Relaxed structures from a DFT study of an O vacancy holding one H in amorphous In-Ga-Zn oxide (In:Ga:Zn = 3:2:1)

They can include metastable forms and reference structures, such as a clean host or a free molecule. Learned potentials proposed many of the starting structures, and made any amorphous part.

A periodic cell (Ga24HIn36O101Zn12, charge +1), relaxed in r2SCAN:
174
Lattice="13.0718 0 0 0 13.0718 0 0 0 13.0718" pbc="T T T"
O 6.05 2.034 0.012
O 8.986 1.557 0.34
O 3.616 2.778 0.325
O 9.498 6.686 0.285
Ga 6.043 8.829 0.335
In 2.477 12.97 0.269
In 12.607 2.711 0.426
O 10.982 3.938 0.374
O 2.28 10.672 0.386
Ga 11.088 5.761 0.511
O 7.858 9.195 0.479
Zn 9.76 8.564 0.58
H 3.195 10.405 0.551
Zn 9.159 3.458 0.759
O 6.526 6.398 0.839
Ga 4.644 1.313 1.07
Ga 2.341 3.769 1.235
Ga 0.987 9.402 1.158
O 11.727 0.967 1.261
O 2.984 5.585 1.278
O 7.368 12.183 1.433
O 12.68 10.604 1.633
O 0.975 7.654 1.716
Ga 5.834 11.271 1.694
O 0.57 3.31 2.18
O 5.747 9.283 2.183
O 1.888 0.267 2.285
O 11.541 6.041 2.263
O 4.202 11.375 2.439
O 8.572 4.038 2.513
O 9.833 9.094 2.5
In 7.167 5.551 2.693
O 5.064 1.145 2.885
O 1.965 9.832 2.939
O 2.977 3.476 3.003
Ga 11.43 0.717 3.067
In 7.741 9.08 3.106
O 10.321 12.334 3.069
Zn 8.367 12.7 3.081
Ga 3.926 9.463 3.165
In 11.254 10.416 3.225
In 1.137 11.739 3.327
O 8.326 7.063 3.36
In 12.594 4.686 3.479
In 3.388 5.653 3.472
O 3.393 7.721 3.542
O 11.025 2.48 3.612
In 1.453 1.957 3.691
O 5.464 4.944 3.653
In 10.454 7.199 3.714
Ga 9.236 2.918 3.784
In 1.16 7.952 3.837
O 8.178 1.405 3.886
O 7.569 11.093 3.878
O 12.964 0.561 4.109
O 1.26 5.842 4.141
O 12.133 8.556 4.09
In 4.216 12.592 4.143
In 4.585 2.784 4.188
O 12.641 11.179 4.62
O 4.435 10.178 4.777
O 3.111 1.368 4.867
O 11.238 5.5 4.857
O 0.291 3.32 5.08
O 2.358 11.802 5.146
O 7.289 8.882 5.2
O 3.527 4.661 5.431
O 9.437 3.146 5.658
Ga 7.838 10.655 5.66
In 11.516 2.502 5.83
O 5.857 2.943 5.817
In 7.566 1.699 5.856
O 9.884 7.577 5.865
Zn 12.633 9.611 5.861
Zn 2.78 9.984 5.873
Ga 12.71 12.651 5.916
In 1.518 4.826 6.047
In 5.537 5.155 5.976
O 1.356 8.677 5.962
Zn 5.47 9.092 5.958
O 11.064 0.466 6.142
Zn 7.959 7.326 6.098
O 4.964 12.883 6.135
O 7.557 5.487 6.154
O 9.594 10.506 6.201
O 5.147 7.213 6.282
O 7.855 12.701 6.349
Ga 11.341 6.448 6.452
In 2.863 0.164 6.669
O 0.831 0.739 6.781
O 13.038 5.775 7.103
O 12.506 11.219 7.145
O 11.967 8.237 7.171
In 8.775 4.361 7.337
O 6.646 10.496 7.252
Ga 6.231 12.306 7.296
In 9.846 12.285 7.259
O 3.894 9.283 7.435
In 10.041 8.936 7.628
O 7.984 2.465 7.764
O 10.406 5.567 7.848
Ga 4.216 7.328 7.844
O 11.941 2.745 7.939
O 2.016 3.989 7.904
In 0.747 7.709 7.912
O 4.905 5.29 8.13
O 3.18 1.532 8.233
O 8.12 8.093 8.176
In 0.923 2.2 8.284
O 2.54 6.785 8.343
In 4.009 3.403 8.387
O 2.981 12.007 8.473
O 6.527 0.062 8.901
Ga 3.687 10.371 8.898
O 10.359 10.696 8.863
Ga 12.189 11.178 8.945
O 9.384 0.275 8.983
In 11.957 4.781 9.024
Ga 6.983 1.837 9.147
In 6.748 9.295 9.213
O 8.097 5 9.347
O 5.232 7.684 9.43
O 5.719 3.095 9.546
In 10.858 1.575 9.552
Zn 8.914 6.854 9.596
O 12.248 12.936 9.55
O 0.068 6.593 9.688
Ga 3.045 0.326 9.782
In 1.898 5.393 9.831
In 6.133 5.702 9.824
O 10.429 7.993 9.776
O 13 9.798 9.841
O 5.276 10.66 9.819
Zn 8.094 12.276 9.898
O 10.444 3.583 10.031
O 2.718 9.317 10.033
O 1.391 1.224 10.125
O 0.414 3.758 10.079
O 3.066 3.608 10.49
Zn 9.851 9.719 10.563
O 8.048 10.411 10.581
O 8.012 2.127 10.707
Ga 8.772 3.841 10.675
O 4.505 0.908 10.793
Zn 3.778 8.007 10.866
O 7.482 7.032 11.013
In 12.203 8.041 11.03
Ga 0.015 0.353 11.196
Ga 1.559 2.894 11.344
In 1.471 10.406 11.262
O 2.873 12.071 11.255
In 5.112 12.056 11.385
In 4.824 2.9 11.537
O 2.723 6.422 11.532
O 11.51 1.359 11.648
O 5.454 4.911 11.613
O 7.2 12.732 11.642
O 0.178 11.866 12.125
O 10.848 9.338 12.229
O 8.306 4.412 12.335
Ga 7.529 1.327 12.354
O 12.306 6.407 12.394
O 0.752 8.755 12.387
O 1.042 1.478 12.551
Ga 7.875 6.197 12.595
O 4.648 8.047 12.613
O 10.043 11.92 12.728
O 1.17 4.143 12.804
In 8.077 11.152 12.762
O 5.654 10.705 12.944
Ga 10.485 0.579 13.032
In 4.507 6.011 13.015
Zn 11.749 10.933 12.965
In 1.222 6.525 13.056

A periodic cell (Ga24HIn36O101Zn12, charge +1), relaxed in HSE06:
174
Lattice="13.0718 0 0 0 13.0718 0 0 0 13.0718" pbc="T T T"
O 8.983 1.562 0.302
O 3.621 2.807 0.327
O 9.509 6.676 0.273
Ga 6.038 8.901 0.304
In 2.472 12.984 0.278
O 11.005 3.945 0.373
O 7.851 9.22 0.387
O 2.28 10.697 0.402
In 12.617 2.716 0.454
Ga 11.109 5.769 0.499
Zn 9.736 8.561 0.558
H 3.195 10.448 0.567
Zn 9.18 3.455 0.759
O 6.549 6.281 0.857
Ga 4.625 1.33 1.062
Ga 2.349 3.791 1.237
Ga 0.99 9.416 1.158
O 11.707 0.984 1.257
O 3.011 5.594 1.281
O 7.384 12.154 1.447
O 12.671 10.592 1.624
O 0.991 7.668 1.713
Ga 5.846 11.267 1.715
O 0.567 3.315 2.197
O 5.784 9.29 2.173
O 1.873 0.252 2.302
O 11.553 6.043 2.252
O 8.578 4.008 2.526
O 9.817 9.091 2.495
O 4.231 11.37 2.485
In 7.182 5.517 2.717
O 5.037 1.172 2.877
O 1.965 9.837 2.943
O 2.967 3.49 3.004
Ga 11.441 0.693 3.062
In 7.743 9.057 3.137
O 10.341 12.309 3.067
Zn 8.387 12.668 3.103
Ga 3.922 9.467 3.18
In 11.264 10.397 3.205
O 8.335 7.048 3.349
In 1.146 11.731 3.352
In 12.611 4.711 3.478
In 3.4 5.661 3.476
O 3.391 7.719 3.509
O 11.015 2.432 3.634
In 1.439 1.952 3.684
O 5.465 4.962 3.668
In 10.459 7.199 3.698
Ga 9.239 2.889 3.795
In 1.168 7.948 3.823
O 8.181 1.383 3.902
O 7.59 11.058 3.898
O 12.964 0.555 4.12
O 1.271 5.843 4.139
O 12.135 8.553 4.07
In 4.188 12.642 4.128
In 4.566 2.802 4.181
O 12.638 11.172 4.612
O 11.245 5.524 4.827
O 4.424 10.135 4.798
O 3.096 1.385 4.862
O 0.272 3.315 5.068
O 2.375 11.808 5.148
O 7.281 8.856 5.217
O 3.523 4.66 5.425
O 9.451 3.134 5.667
Ga 7.828 10.625 5.678
In 7.55 1.702 5.848
In 11.519 2.464 5.827
O 5.867 2.95 5.767
O 9.891 7.578 5.869
O 1.366 8.65 5.941
Zn 12.652 9.598 5.853
Zn 2.783 9.977 5.892
Ga 12.726 12.628 5.932
In 1.518 4.786 6.026
In 5.526 5.145 5.995
Zn 5.456 9.05 5.959
Zn 7.978 7.315 6.125
O 4.953 12.892 6.11
O 11.085 0.434 6.185
O 7.538 5.484 6.186
O 9.572 10.503 6.238
O 5.108 7.188 6.301
O 7.844 12.715 6.348
Ga 11.337 6.437 6.436
In 2.872 0.172 6.671
O 0.846 0.734 6.777
O 13.046 5.76 7.06
O 12.609 11.188 7.149
O 11.976 8.222 7.162
O 6.63 10.509 7.245
In 8.77 4.352 7.334
Ga 6.219 12.317 7.273
In 9.813 12.288 7.261
O 3.883 9.278 7.468
In 10.061 8.931 7.638
O 7.942 2.479 7.746
O 10.426 5.52 7.813
O 11.963 2.723 7.932
O 1.991 3.98 7.894
Ga 4.211 7.327 7.875
In 0.748 7.641 7.854
O 4.899 5.282 8.149
O 3.175 1.543 8.232
O 8.127 8.124 8.191
In 0.93 2.186 8.274
In 3.962 3.428 8.436
O 2.538 6.795 8.395
O 3.009 12.021 8.472
O 10.396 10.703 8.835
O 6.515 0.078 8.872
Ga 3.691 10.381 8.92
Ga 12.217 11.181 8.93
O 9.388 0.273 8.981
In 11.954 4.756 9.005
Ga 6.947 1.852 9.13
In 6.747 9.326 9.2
O 8.097 5.003 9.34
O 5.252 7.689 9.437
In 10.872 1.554 9.535
O 5.682 3.092 9.549
O 12.267 12.939 9.536
Zn 8.89 6.885 9.626
O 0.04 6.592 9.657
Ga 3.038 0.336 9.783
In 6.135 5.699 9.832
O 10.43 8.002 9.767
O 5.285 10.678 9.83
In 1.865 5.42 9.871
O 12.993 9.828 9.887
Zn 8.061 12.305 9.892
O 10.434 3.553 9.989
O 1.385 1.246 10.125
O 0.407 3.792 10.091
O 2.75 9.354 10.089
O 3.042 3.627 10.502
Zn 9.864 9.745 10.543
Ga 8.773 3.827 10.65
O 8.057 10.433 10.551
O 7.979 2.131 10.685
O 4.496 0.913 10.794
Zn 3.786 8.004 10.883
O 7.479 6.991 11.034
In 12.208 8.055 11.015
Ga 0.015 0.36 11.191
In 1.468 10.422 11.278
O 2.86 12.088 11.255
Ga 1.535 2.913 11.351
In 5.089 12.07 11.392
In 4.803 2.904 11.539
O 2.708 6.437 11.548
O 11.504 1.347 11.624
O 5.42 4.911 11.598
O 7.181 12.735 11.651
O 0.18 11.884 12.129
O 10.844 9.34 12.214
Ga 7.515 1.343 12.335
O 8.337 4.389 12.316
O 12.326 6.436 12.392
O 0.754 8.775 12.396
O 1.028 1.496 12.55
Ga 7.885 6.159 12.609
O 4.7 8.016 12.614
O 10.046 11.931 12.726
O 1.165 4.152 12.824
In 8.092 11.183 12.755
Zn 11.752 10.929 12.947
Ga 10.486 0.591 13.013
In 4.547 6.002 13.044
O 5.598 10.741 12.963
O 6.032 2.027 13.068
In 1.231 6.553 13.062

A periodic cell (Ga24HIn36O101Zn12, charge +1), relaxed in r2SCAN:
174
Lattice="13.0718 0 0 0 13.0718 0 0 0 13.0718" pbc="T T T"
O 6.169 2.211 0.002
In 4.562 6.016 -0.001
In 1.992 12.57 0.023
O 2.262 10.499 0.236
O 9.005 1.519 0.378
O 3.621 2.532 0.406
O 9.464 6.659 0.363
Ga 5.827 9.054 0.428
In 12.639 2.679 0.483
O 11.002 3.887 0.491
Ga 11.062 5.721 0.548
Zn 9.646 8.552 0.622
O 7.716 9.208 0.641
Zn 9.16 3.42 0.791
O 6.535 6.138 0.894
Ga 1.067 9.412 1.13
Ga 5.455 12.091 1.133
O 11.762 0.903 1.234
Ga 4.901 1.369 1.158
Ga 2.405 3.672 1.264
O 3.018 5.502 1.286
O 7.31 12.156 1.455
O 12.671 10.559 1.6
O 1.062 7.663 1.712
O 2.263 12.966 2.081
O 0.587 3.286 2.247
H 3.137 12.489 2.219
O 11.552 6.074 2.274
O 5.544 8.939 2.254
O 4.36 11.407 2.476
O 8.636 4.005 2.566
O 9.711 9.124 2.554
In 7.17 5.457 2.762
O 5.265 1.145 3.013
O 3.015 3.439 3.039
In 7.557 9.11 2.983
O 2.001 9.845 2.966
O 10.28 12.324 3.034
Zn 8.333 12.733 3.02
Ga 11.478 0.647 3.055
Ga 3.921 9.432 3.14
In 11.236 10.404 3.173
In 12.573 4.702 3.504
In 3.39 5.634 3.501
O 8.242 7.056 3.454
In 1.201 11.7 3.471
O 11.072 2.386 3.653
O 5.455 4.875 3.72
In 10.425 7.215 3.695
O 3.331 7.703 3.681
O 0.098 0.483 3.83
Ga 9.287 2.864 3.823
In 1.148 7.932 3.84
O 8.186 1.387 3.941
In 1.436 2.11 3.894
O 12.111 8.544 4.049
O 7.239 11.339 4.046
O 1.237 5.816 4.156
In 5.244 12.193 4.184
In 4.587 2.7 4.276
O 12.551 11.163 4.606
O 11.193 5.511 4.849
O 4.36 10.207 4.802
O 3.063 1.392 4.901
O 7.239 8.949 5.092
O 0.246 3.37 5.167
O 3.499 4.668 5.468
O 1.911 11.696 5.488
Zn 7.948 7.223 5.622
O 9.47 3.105 5.693
Ga 7.815 10.663 5.703
O 9.84 7.564 5.836
Zn 12.546 9.555 5.833
In 7.58 1.687 5.91
In 11.527 2.427 5.881
Zn 2.684 9.943 5.923
O 11.206 0.373 6.028
O 5.819 2.893 5.951
In 5.521 5.119 6.004
O 7.558 5.423 6.037
O 1.265 8.623 5.995
Zn 5.43 9.063 5.957
Ga 12.895 12.508 5.989
In 1.525 4.912 6.119
O 9.574 10.472 6.154
O 5.072 12.85 6.16
O 5.182 7.186 6.303
Ga 11.309 6.434 6.454
O 7.904 12.707 6.456
In 2.931 0.133 6.563
O 0.849 0.802 6.723
O 12.994 5.764 7.139
O 11.891 8.206 7.183
O 12.357 11.151 7.17
In 9.984 12.234 7.202
In 8.758 4.379 7.317
O 6.642 10.463 7.258
O 3.871 9.228 7.399
Ga 6.298 12.279 7.407
In 9.945 8.883 7.6
O 8.022 2.463 7.802
O 10.384 5.556 7.85
Ga 4.193 7.284 7.839
O 2.039 3.969 7.927
O 11.924 2.702 7.969
In 0.686 7.739 7.987
O 4.899 5.242 8.147
O 3.184 1.482 8.197
In 0.932 2.199 8.254
O 2.497 6.73 8.275
O 8.11 8.079 8.273
In 4.04 3.335 8.379
O 3.025 11.984 8.417
O 9.413 0.219 8.915
Ga 3.656 10.326 8.852
O 10.291 10.605 8.89
O 6.531 0.029 9.017
In 11.959 4.776 9.024
Ga 12.126 11.065 8.986
Ga 7.022 1.819 9.174
O 8.07 4.97 9.333
In 6.739 9.239 9.262
O 5.209 7.639 9.426
In 10.797 1.584 9.533
O 12.185 12.853 9.492
O 5.731 3.04 9.583
Zn 8.893 6.805 9.621
Ga 2.999 0.293 9.736
O 0.069 6.546 9.712
O 5.259 10.616 9.741
In 1.913 5.351 9.829
In 6.116 5.678 9.849
O 10.423 7.902 9.837
O 13.006 9.684 9.803
Zn 8.221 12.232 9.943
O 10.472 3.602 10.047
O 2.711 9.224 9.959
O 1.338 1.181 10.085
O 0.414 3.732 10.087
O 3.052 3.531 10.502
Zn 9.786 9.608 10.587
O 8.117 2.103 10.684
Ga 8.795 3.854 10.664
O 8.017 10.387 10.661
O 4.425 0.906 10.809
Zn 3.779 7.961 10.875
Ga 12.991 0.313 11.094
O 7.478 6.964 11.054
In 12.145 7.925 11.08
O 2.842 12.021 11.176
In 5.181 12.095 11.183
Ga 1.531 2.818 11.327
In 1.486 10.222 11.27
O 2.719 6.38 11.539
O 11.453 1.312 11.6
In 4.793 2.877 11.563
O 5.392 4.887 11.61
O 7.244 12.76 11.649
O 0.138 11.821 12.05
Ga 7.578 1.364 12.336
O 8.37 4.38 12.339
O 10.774 9.268 12.273
O 12.303 6.259 12.41
O 0.662 8.601 12.351
O 0.989 1.367 12.526
O 4.74 8.004 12.549
Ga 7.852 6.137 12.644
O 10.033 11.878 12.731
O 1.223 4.008 12.838
O 5.639 10.8 12.823
In 8.042 11.143 12.829
Ga 10.489 0.538 13.029
Zn 11.715 10.848 12.969
In 1.222 6.498 13.063

A periodic cell (Ga24HIn36O101Zn12, charge +1), relaxed in HSE06:
174
Lattice="13.0718 0 0 0 13.0718 0 0 0 13.0718" pbc="T T T"
O 6.145 2.225 0.004
In 4.591 6.02 0.014
In 1.957 12.584 0.033
O 2.233 10.518 0.242
O 8.993 1.531 0.336
O 3.605 2.519 0.402
O 9.479 6.659 0.357
Ga 5.838 9.062 0.431
In 12.647 2.692 0.507
O 11.022 3.902 0.484
Ga 11.083 5.734 0.531
Zn 9.648 8.556 0.613
O 7.724 9.226 0.64
Zn 9.182 3.419 0.787
O 6.559 6.094 0.899
Ga 1.053 9.425 1.14
Ga 5.475 12.088 1.149
O 11.726 0.931 1.205
Ga 4.888 1.364 1.158
Ga 2.42 3.688 1.254
O 3.057 5.5 1.286
O 7.324 12.138 1.466
O 12.64 10.536 1.591
O 1.075 7.673 1.712
O 2.289 12.925 2.074
H 3.155 12.441 2.196
O 0.573 3.307 2.258
O 11.566 6.086 2.258
O 5.565 8.931 2.254
O 4.382 11.388 2.485
O 8.642 3.976 2.575
O 9.721 9.115 2.569
In 7.183 5.426 2.765
Ga 11.494 0.618 3.017
O 5.232 1.136 3.016
O 3.007 3.441 3.03
In 7.57 9.069 2.975
O 2.003 9.853 2.973
O 10.302 12.297 3.041
Zn 8.35 12.708 3.041
Ga 3.931 9.425 3.136
In 11.263 10.394 3.185
O 8.258 7.028 3.442
In 12.589 4.735 3.495
In 3.408 5.632 3.497
In 1.233 11.71 3.513
O 3.339 7.694 3.645
O 0.123 0.48 3.748
O 11.059 2.311 3.686
O 5.463 4.894 3.72
In 10.444 7.229 3.676
Ga 9.293 2.834 3.832
In 1.173 7.922 3.826
In 1.417 2.115 3.876
O 8.181 1.374 3.951
O 12.133 8.549 4.043
O 1.25 5.809 4.149
O 7.238 11.334 4.069
In 5.253 12.162 4.189
In 4.566 2.688 4.265
O 12.571 11.175 4.627
O 11.199 5.538 4.811
O 4.374 10.178 4.799
O 3.022 1.448 4.931
O 0.217 3.352 5.148
O 7.241 8.923 5.076
O 3.498 4.671 5.456
O 1.972 11.693 5.491
Zn 7.976 7.196 5.592
O 9.487 3.088 5.702
Ga 7.802 10.623 5.701
O 9.851 7.572 5.833
Zn 12.595 9.528 5.831
In 7.562 1.706 5.899
In 11.527 2.363 5.881
O 5.827 2.902 5.891
Zn 2.702 9.931 5.939
In 5.512 5.109 6.01
O 1.303 8.574 5.966
Zn 5.427 9.028 5.951
O 11.225 0.311 6.144
In 1.523 4.841 6.08
O 7.544 5.421 6.067
Ga 12.903 12.447 6.072
O 5.055 12.85 6.137
O 9.553 10.485 6.181
O 5.151 7.167 6.315
Ga 11.304 6.42 6.431
O 7.88 12.744 6.456
In 2.934 0.152 6.563
O 0.848 0.783 6.716
O 13.008 5.735 7.082
O 11.905 8.174 7.173
O 6.63 10.48 7.242
O 12.585 11.038 7.219
In 9.877 12.252 7.232
In 8.755 4.374 7.319
O 3.872 9.23 7.43
Ga 6.281 12.294 7.386
In 9.969 8.881 7.599
O 7.975 2.487 7.786
O 10.408 5.511 7.811
O 2.006 3.966 7.922
Ga 4.202 7.282 7.868
In 0.7 7.628 7.889
O 11.948 2.683 7.958
O 3.173 1.503 8.198
In 0.94 2.18 8.243
O 4.901 5.24 8.158
O 8.122 8.137 8.295
In 3.987 3.37 8.434
O 2.515 6.742 8.351
O 3.054 12.009 8.429
O 10.321 10.63 8.835
O 9.393 0.235 8.947
Ga 3.66 10.344 8.87
O 6.515 0.055 8.985
In 11.955 4.752 9.005
Ga 12.147 11.073 8.983
Ga 6.981 1.843 9.16
O 8.071 4.99 9.331
In 6.735 9.277 9.258
O 5.23 7.648 9.438
In 10.814 1.57 9.506
O 12.2 12.868 9.469
O 5.69 3.049 9.588
Zn 8.866 6.852 9.649
Ga 2.998 0.311 9.741
O 0.039 6.545 9.666
O 10.423 7.926 9.82
O 5.269 10.648 9.751
In 1.875 5.374 9.87
In 6.115 5.677 9.859
O 12.948 9.748 9.934
O 10.45 3.577 9.992
O 2.736 9.279 10.015
Zn 8.155 12.277 9.961
O 1.333 1.201 10.085
O 0.403 3.762 10.102
O 3.029 3.549 10.515
Ga 8.79 3.847 10.642
Zn 9.804 9.649 10.56
O 8.06 2.122 10.675
O 8.027 10.413 10.652
O 4.426 0.911 10.806
Zn 3.781 7.967 10.887
Ga 12.985 0.323 11.084
O 7.471 6.942 11.076
In 12.15 7.95 11.057
O 2.825 12.055 11.202
In 5.131 12.094 11.225
Ga 1.507 2.833 11.334
In 1.472 10.237 11.299
O 11.437 1.304 11.561
In 4.772 2.88 11.571
O 5.357 4.892 11.602
O 2.697 6.399 11.55
O 7.199 12.77 11.669
O 0.13 11.858 12.071
Ga 7.546 1.384 12.327
O 8.403 4.376 12.323
O 10.761 9.275 12.259
O 12.314 6.286 12.393
O 0.658 8.605 12.364
O 0.964 1.387 12.523
O 4.762 7.995 12.562
Ga 7.873 6.118 12.652
O 10.018 11.891 12.722
O 5.635 10.8 12.834
In 8.039 11.16 12.825
O 1.22 4.011 12.854
Ga 10.473 0.553 12.988
Zn 11.703 10.851 12.954
In 1.219 6.542 13.059

A periodic cell (Ga24HIn36O101Zn12, charge +1), relaxed in r2SCAN:
174
Lattice="13.0718 0 0 0 13.0718 0 0 0 13.0718" pbc="T T T"
In 1.925 12.645 0.244
O 9.491 6.636 0.321
Ga 5.982 8.889 0.309
O 2.216 10.567 0.326
O 8.986 1.518 0.361
O 3.667 2.681 0.403
In 12.612 2.692 0.44
O 10.98 3.89 0.381
Ga 11.092 5.714 0.5
Zn 9.74 8.523 0.564
O 7.821 9.172 0.557
Zn 9.163 3.416 0.78
O 6.523 6.323 0.884
Ga 1.05 9.4 1.144
Ga 2.372 3.73 1.235
O 11.747 0.924 1.253
O 3.005 5.544 1.288
O 7.39 12.187 1.425
Ga 5.187 2.285 1.486
O 12.668 10.57 1.631
O 1 7.652 1.716
Ga 5.838 11.309 1.696
H 5.909 3.666 1.819
O 1.904 0.22 2.204
O 0.594 3.281 2.183
O 11.591 6.007 2.237
O 5.679 9.312 2.152
O 4.224 11.493 2.434
O 8.653 4.04 2.538
O 9.832 9.021 2.499
In 7.119 5.426 2.704
O 5.133 1.274 3.031
O 3.015 3.458 3.021
In 7.714 9.041 3.019
O 1.978 9.833 2.972
Ga 11.442 0.669 3.064
Ga 3.905 9.479 3.115
O 10.325 12.294 3.068
Zn 8.373 12.682 3.091
In 11.256 10.373 3.216
O 8.284 6.983 3.426
In 1.158 11.722 3.36
In 12.627 4.663 3.48
In 3.409 5.649 3.495
O 3.389 7.718 3.537
O 11.05 2.425 3.617
In 1.459 1.934 3.66
In 10.486 7.16 3.655
Ga 9.268 2.89 3.799
O 5.462 5.051 3.846
In 1.173 7.934 3.829
O 7.566 11.054 3.835
O 8.183 1.396 3.896
O 13.011 0.503 4.062
O 12.143 8.524 4.079
O 1.286 5.815 4.155
In 4.247 12.616 4.157
In 4.497 2.801 4.417
O 12.638 11.144 4.626
O 4.435 10.156 4.745
O 11.244 5.463 4.827
O 3.054 1.312 4.886
O 0.298 3.28 5.079
O 7.256 8.832 5.121
O 2.361 11.768 5.161
O 3.515 4.568 5.488
Zn 8.019 7.155 5.617
Ga 7.819 10.593 5.612
O 9.448 3.131 5.665
In 11.516 2.478 5.836
O 9.899 7.54 5.806
Zn 2.786 9.935 5.841
In 7.58 1.692 5.874
Zn 5.458 9.036 5.913
Zn 12.604 9.573 5.864
Ga 12.695 12.61 5.914
O 5.828 2.908 6
O 1.337 8.654 5.967
O 11.053 0.436 6.084
In 1.511 4.784 6.061
In 5.531 5.166 6.062
O 7.562 5.426 6.147
O 9.573 10.444 6.156
O 4.934 12.863 6.159
O 5.071 7.193 6.295
O 7.854 12.677 6.307
Ga 11.341 6.411 6.424
In 2.827 0.095 6.7
O 0.8 0.696 6.787
O 13.035 5.748 7.078
O 12.416 11.191 7.143
O 11.934 8.202 7.174
O 6.638 10.456 7.198
In 9.862 12.218 7.205
Ga 6.248 12.272 7.265
In 8.777 4.348 7.365
O 3.873 9.275 7.433
In 9.97 8.861 7.59
O 8.046 2.43 7.788
O 10.418 5.536 7.821
O 11.927 2.718 7.937
O 2.021 3.961 7.925
Ga 4.189 7.341 7.873
In 0.727 7.664 7.894
O 3.136 1.489 8.237
O 4.884 5.253 8.182
In 0.909 2.179 8.274
O 8.121 8.086 8.27
In 4.031 3.335 8.364
O 2.525 6.766 8.353
O 2.899 11.967 8.528
O 10.319 10.615 8.845
O 6.552 0.011 8.876
O 9.38 0.203 8.924
Ga 3.656 10.344 8.897
In 11.944 4.771 9.037
Ga 12.142 11.122 8.954
Ga 7.002 1.786 9.137
In 6.726 9.277 9.198
O 8.074 4.98 9.364
O 5.22 7.658 9.445
In 10.783 1.561 9.512
O 12.178 12.9 9.511
O 5.723 3.023 9.55
O 0.071 6.546 9.67
Zn 8.869 6.844 9.655
Ga 2.99 0.29 9.814
In 1.909 5.346 9.827
O 10.439 7.904 9.808
O 5.26 10.649 9.786
In 6.106 5.665 9.871
O 12.987 9.808 9.9
Zn 8.124 12.193 9.863
O 10.427 3.574 10.014
O 2.717 9.294 10.05
O 1.335 1.187 10.112
O 0.399 3.73 10.08
O 3.051 3.523 10.496
Zn 9.829 9.632 10.541
O 8.036 10.347 10.607
O 4.514 0.843 10.72
O 8.062 2.083 10.684
Ga 8.761 3.824 10.682
Zn 3.754 7.964 10.876
In 12.197 7.981 11.029
Ga 12.993 0.342 11.124
O 7.449 6.967 11.074
Ga 1.522 2.853 11.334
In 1.494 10.321 11.342
In 5.128 12.036 11.348
O 2.852 12.115 11.364
In 4.782 2.788 11.531
O 2.737 6.362 11.532
O 11.444 1.337 11.614
O 5.437 4.801 11.641
O 7.243 12.683 11.587
O 0.134 11.893 12.131
O 10.82 9.297 12.23
Ga 7.585 1.262 12.312
O 8.3 4.354 12.357
O 12.308 6.308 12.366
O 0.715 8.619 12.353
O 0.983 1.44 12.535
Ga 7.861 6.137 12.647
O 4.702 7.976 12.566
O 10.045 11.886 12.74
O 1.199 4.084 12.812
In 8.079 11.123 12.761
O 5.702 10.75 12.923
Ga 10.489 0.546 13.036
O 6.006 1.77 12.971
In 4.537 5.961 13.032
Zn 11.725 10.868 12.984
In 1.22 6.514 13.051
